Relaxed structures: CaMgTi2O6

In CaMgTi2O6, one Mg atom in 4 was replaced by Cu, Ga or Ag. All runs used one cell of 40 atoms, in which the atoms and the lattice relaxed.

CaMgTi2O6 (R3), relaxed in r2SCAN:
{"group": "R3", "cell": {"a": 5.182, "c": 14.28}, "sites": [["Ca", "3a", 0, 0, 0.0007], ["Mg", "3a", 0, 0, 0.2774], ["O", "9b", 0.0156, 0.4181, 0.0534], ["O", "9b", 0.0249, 0.6805, 0.5424], ["Ti", "3a", 0, 0, 0.4877], ["Ti", "3a", 0, 0, 0.7819]]}

CaMgTi2O6 (R3), relaxed in r2SCAN+D3(BJ)-ATM:
{"group": "R3", "cell": {"a": 5.172, "c": 14.221}, "sites": [["Ca", "3a", 0, 0, 0.0011], ["Mg", "3a", 0, 0, 0.2775], ["O", "9b", 0.0157, 0.4185, 0.0531], ["O", "9b", 0.0246, 0.6799, 0.5425], ["Ti", "3a", 0, 0, 0.4878], ["Ti", "3a", 0, 0, 0.782]]}

Cu substituting for Mg in CaMgTi2O6 (R3), 1 in 4, spin-polarized, relaxed in r2SCAN:
{"group": "R3", "cell": {"a": 10.355, "c": 14.292}, "sites": [["Ca", "3a", 0, 0, 0.0012], ["Ca", "9b", 0.006, 0.5032, 0.9998], ["Cu", "3a", 0, 0, 0.2784], ["Mg", "9b", 0.0007, 0.5005, 0.2777], ["O", "9b", 0.005, 0.1773, 0.2078], ["O", "9b", 0.0059, 0.6599, 0.8754], ["O", "9b", 0.0079, 0.1616, 0.8761], ["O", "9b", 0.0385, 0.8646, 0.7207], ["O", "9b", 0.0427, 0.3661, 0.7202], ["O", "9b", 0.131, 0.6732, 0.7196], ["O", "9b", 0.1592, 0.1215, 0.3869], ["O", "9b", 0.1726, 0.0125, 0.5428], ["Ti", "3a", 0, 0, 0.4883], ["Ti", "3a", 0, 0, 0.7818], ["Ti", "9b", 0.0013, 0.5023, 0.4873], ["Ti", "9b", 0.0014, 0.4992, 0.7823]]}

Cu substituting for Mg in CaMgTi2O6 (R3), 1 in 4, spin-polarized, relaxed in PBEsol:
{"group": "R3", "cell": {"a": 10.324, "c": 14.249}, "sites": [["Ca", "3a", 0, 0, 0.0014], ["Ca", "9b", 0.0071, 0.5039, 0.9997], ["Cu", "3a", 0, 0, 0.2788], ["Mg", "9b", 0.001, 0.5007, 0.2776], ["O", "9b", 0.0052, 0.1772, 0.2077], ["O", "9b", 0.0061, 0.6591, 0.8754], ["O", "9b", 0.0087, 0.1615, 0.8764], ["O", "9b", 0.0375, 0.8636, 0.7208], ["O", "9b", 0.0425, 0.3652, 0.7203], ["O", "9b", 0.131, 0.6731, 0.7193], ["O", "9b", 0.159, 0.1206, 0.3865], ["O", "9b", 0.1731, 0.0138, 0.5431], ["Ti", "3a", 0, 0, 0.4882], ["Ti", "3a", 0, 0, 0.782], ["Ti", "9b", 0.0013, 0.5026, 0.4872], ["Ti", "9b", 0.0017, 0.499, 0.7826]]}

Cu substituting for Mg in CaMgTi2O6 (R3), 1 in 4, spin-polarized, relaxed in r2SCAN+D3(BJ)-ATM:
{"group": "R3", "cell": {"a": 10.335, "c": 14.233}, "sites": [["Ca", "3a", 0, 0, 0.0016], ["Ca", "9b", 0.0059, 0.5031, 0.0002], ["Cu", "3a", 0, 0, 0.2784], ["Mg", "9b", 0.0007, 0.5005, 0.2778], ["O", "9b", 0.0051, 0.1771, 0.2079], ["O", "9b", 0.0055, 0.6597, 0.8755], ["O", "9b", 0.0076, 0.1615, 0.8762], ["O", "9b", 0.0387, 0.8647, 0.7205], ["O", "9b", 0.0429, 0.3661, 0.72], ["O", "9b", 0.1309, 0.6733, 0.7193], ["O", "9b", 0.1592, 0.1213, 0.3866], ["O", "9b", 0.1727, 0.0124, 0.5429], ["Ti", "3a", 0, 0, 0.4883], ["Ti", "3a", 0, 0, 0.7819], ["Ti", "9b", 0.0012, 0.5023, 0.4874], ["Ti", "9b", 0.0014, 0.4992, 0.7824]]}

Ga substituting for Mg in CaMgTi2O6 (R3), 1 in 4, spin-polarized, relaxed in r2SCAN:
{"group": "R3", "cell": {"a": 10.375, "c": 14.206}, "sites": [["Ca", "3a", 0, 0, 0.0031], ["Ca", "9b", 0.1664, 0.3342, 0.3342], ["Ga", "3a", 0, 0, 0.2754], ["Mg", "9b", 0.1663, 0.8328, 0.6109], ["O", "9b", 0.0047, 0.6586, 0.8753], ["O", "9b", 0.0055, 0.1695, 0.2102], ["O", "9b", 0.0072, 0.1615, 0.8769], ["O", "9b", 0.0418, 0.8675, 0.7207], ["O", "9b", 0.0424, 0.3677, 0.7216], ["O", "9b", 0.131, 0.6747, 0.7189], ["O", "9b", 0.1558, 0.1219, 0.3836], ["O", "9b", 0.1726, 0.4934, 0.209], ["Ti", "3a", 0, 0, 0.4884], ["Ti", "3a", 0, 0, 0.7839], ["Ti", "9b", 0.002, 0.5022, 0.487], ["Ti", "9b", 0.1656, 0.8312, 0.1148]]}

Ga substituting for Mg in CaMgTi2O6 (R3), 1 in 4, spin-polarized, relaxed in PBEsol:
{"group": "R3", "cell": {"a": 10.344, "c": 14.183}, "sites": [["Ca", "3a", 0, 0, 0.0027], ["Ca", "9b", 0.1663, 0.3336, 0.3341], ["Ga", "3a", 0, 0, 0.275], ["Mg", "9b", 0.1663, 0.8328, 0.6107], ["O", "9b", 0.0056, 0.1711, 0.21], ["O", "9b", 0.0059, 0.6587, 0.8758], ["O", "9b", 0.0077, 0.161, 0.8769], ["O", "9b", 0.0413, 0.8668, 0.7205], ["O", "9b", 0.0422, 0.3672, 0.7212], ["O", "9b", 0.1314, 0.6745, 0.7189], ["O", "9b", 0.156, 0.122, 0.384], ["O", "9b", 0.1733, 0.493, 0.2093], ["Ti", "3a", 0, 0, 0.4883], ["Ti", "3a", 0, 0, 0.7841], ["Ti", "9b", 0.0024, 0.5027, 0.4867], ["Ti", "9b", 0.166, 0.8319, 0.1151]]}

Ga substituting for Mg in CaMgTi2O6 (R3), 1 in 4, spin-polarized, relaxed in r2SCAN+D3(BJ)-ATM:
{"group": "R3", "cell": {"a": 10.353, "c": 14.143}, "sites": [["Ca", "3a", 0, 0, 0.0037], ["Ca", "9b", 0.1666, 0.3343, 0.3346], ["Ga", "3a", 0, 0, 0.2757], ["Mg", "9b", 0.1664, 0.8329, 0.611], ["O", "9b", 0.0043, 0.6585, 0.8754], ["O", "9b", 0.0058, 0.1694, 0.2101], ["O", "9b", 0.0069, 0.1612, 0.877], ["O", "9b", 0.0421, 0.8678, 0.7204], ["O", "9b", 0.0425, 0.3677, 0.7213], ["O", "9b", 0.1308, 0.6747, 0.7186], ["O", "9b", 0.1557, 0.1217, 0.3832], ["O", "9b", 0.1722, 0.4932, 0.209], ["Ti", "3a", 0, 0, 0.4884], ["Ti", "3a", 0, 0, 0.7842], ["Ti", "9b", 0.0021, 0.5023, 0.487], ["Ti", "9b", 0.1656, 0.8313, 0.115]]}

Ga substituting for Mg in CaMgTi2O6 (R3), 1 in 4, spin-polarized, relaxed in HSE06:
{"group": "R3", "cell": {"a": 10.347, "c": 14.242}, "sites": [["Ca", "3a", 0, 0, 0.0023], ["Ca", "9b", 0.1664, 0.3344, 0.334], ["Ga", "3a", 0, 0, 0.2739], ["Mg", "9b", 0.1658, 0.832, 0.6102], ["O", "9b", 0.0056, 0.1704, 0.2101], ["O", "9b", 0.0058, 0.6584, 0.8751], ["O", "9b", 0.0073, 0.1611, 0.8761], ["O", "9b", 0.0416, 0.8677, 0.7213], ["O", "9b", 0.0424, 0.3686, 0.7222], ["O", "9b", 0.131, 0.6742, 0.7195], ["O", "9b", 0.1563, 0.1229, 0.3855], ["O", "9b", 0.1727, 0.0128, 0.5419], ["Ti", "3a", 0, 0, 0.4879], ["Ti", "3a", 0, 0, 0.784], ["Ti", "9b", 0.0021, 0.5014, 0.486], ["Ti", "9b", 0.165, 0.8307, 0.1154]]}

Ag substituting for Mg in CaMgTi2O6 (R3), 1 in 4, spin-polarized, relaxed in r2SCAN:
{"group": "R3", "cell": {"a": 10.4, "c": 14.49}, "sites": [["Ag", "3a", 0, 0, 0.2775], ["Ca", "3a", 0, 0, 0.9977], ["Ca", "9b", 0.1658, 0.8325, 0.3316], ["Mg", "9b", 0.166, 0.3343, 0.6099], ["O", "9b", 0.0022, 0.6787, 0.2097], ["O", "9b", 0.0055, 0.1585, 0.8735], ["O", "9b", 0.0059, 0.192, 0.2066], ["O", "9b", 0.0401, 0.3675, 0.7177], ["O", "9b", 0.0423, 0.8676, 0.7199], ["O", "9b", 0.1346, 0.6746, 0.7218], ["O", "9b", 0.1599, 0.132, 0.3947], ["O", "9b", 0.1718, 0.0123, 0.5442], ["Ti", "3a", 0, 0, 0.4919], ["Ti", "3a", 0, 0, 0.7815], ["Ti", "9b", 0.002, 0.499, 0.7823], ["Ti", "9b", 0.004, 0.5036, 0.4853]]}

Ag substituting for Mg in CaMgTi2O6 (R3), 1 in 4, spin-polarized, relaxed in PBEsol:
{"group": "R3", "cell": {"a": 10.367, "c": 14.435}, "sites": [["Ag", "3a", 0, 0, 0.2775], ["Ca", "3a", 0, 0, 0.9979], ["Ca", "9b", 0.0004, 0.501, 0.9983], ["Mg", "9b", 0.1661, 0.3343, 0.6097], ["O", "9b", 0.0031, 0.6796, 0.2096], ["O", "9b", 0.0061, 0.1917, 0.207], ["O", "9b", 0.0064, 0.1585, 0.8738], ["O", "9b", 0.0401, 0.3671, 0.7178], ["O", "9b", 0.0418, 0.8671, 0.7197], ["O", "9b", 0.1346, 0.6746, 0.7214], ["O", "9b", 0.1594, 0.1317, 0.3944], ["O", "9b", 0.1726, 0.0136, 0.5443], ["Ti", "3a", 0, 0, 0.4917], ["Ti", "3a", 0, 0, 0.7817], ["Ti", "9b", 0.0019, 0.4991, 0.7826], ["Ti", "9b", 0.0037, 0.5035, 0.4851]]}

Ag substituting for Mg in CaMgTi2O6 (R3), 1 in 4, spin-polarized, relaxed in r2SCAN+D3(BJ)-ATM:
{"group": "R3", "cell": {"a": 10.378, "c": 14.429}, "sites": [["Ag", "3a", 0, 0, 0.2774], ["Ca", "3a", 0, 0, 0.9979], ["Ca", "9b", 0.1662, 0.8325, 0.332], ["Mg", "9b", 0.1662, 0.3344, 0.61], ["O", "9b", 0.0025, 0.6787, 0.2098], ["O", "9b", 0.0051, 0.1583, 0.8735], ["O", "9b", 0.006, 0.192, 0.207], ["O", "9b", 0.0404, 0.3678, 0.7175], ["O", "9b", 0.0426, 0.8678, 0.7195], ["O", "9b", 0.1346, 0.6748, 0.7215], ["O", "9b", 0.1598, 0.1321, 0.3945], ["O", "9b", 0.1721, 0.0122, 0.5443], ["Ti", "3a", 0, 0, 0.4919], ["Ti", "3a", 0, 0, 0.7815], ["Ti", "9b", 0.0019, 0.4991, 0.7825], ["Ti", "9b", 0.0039, 0.5034, 0.4852]]}
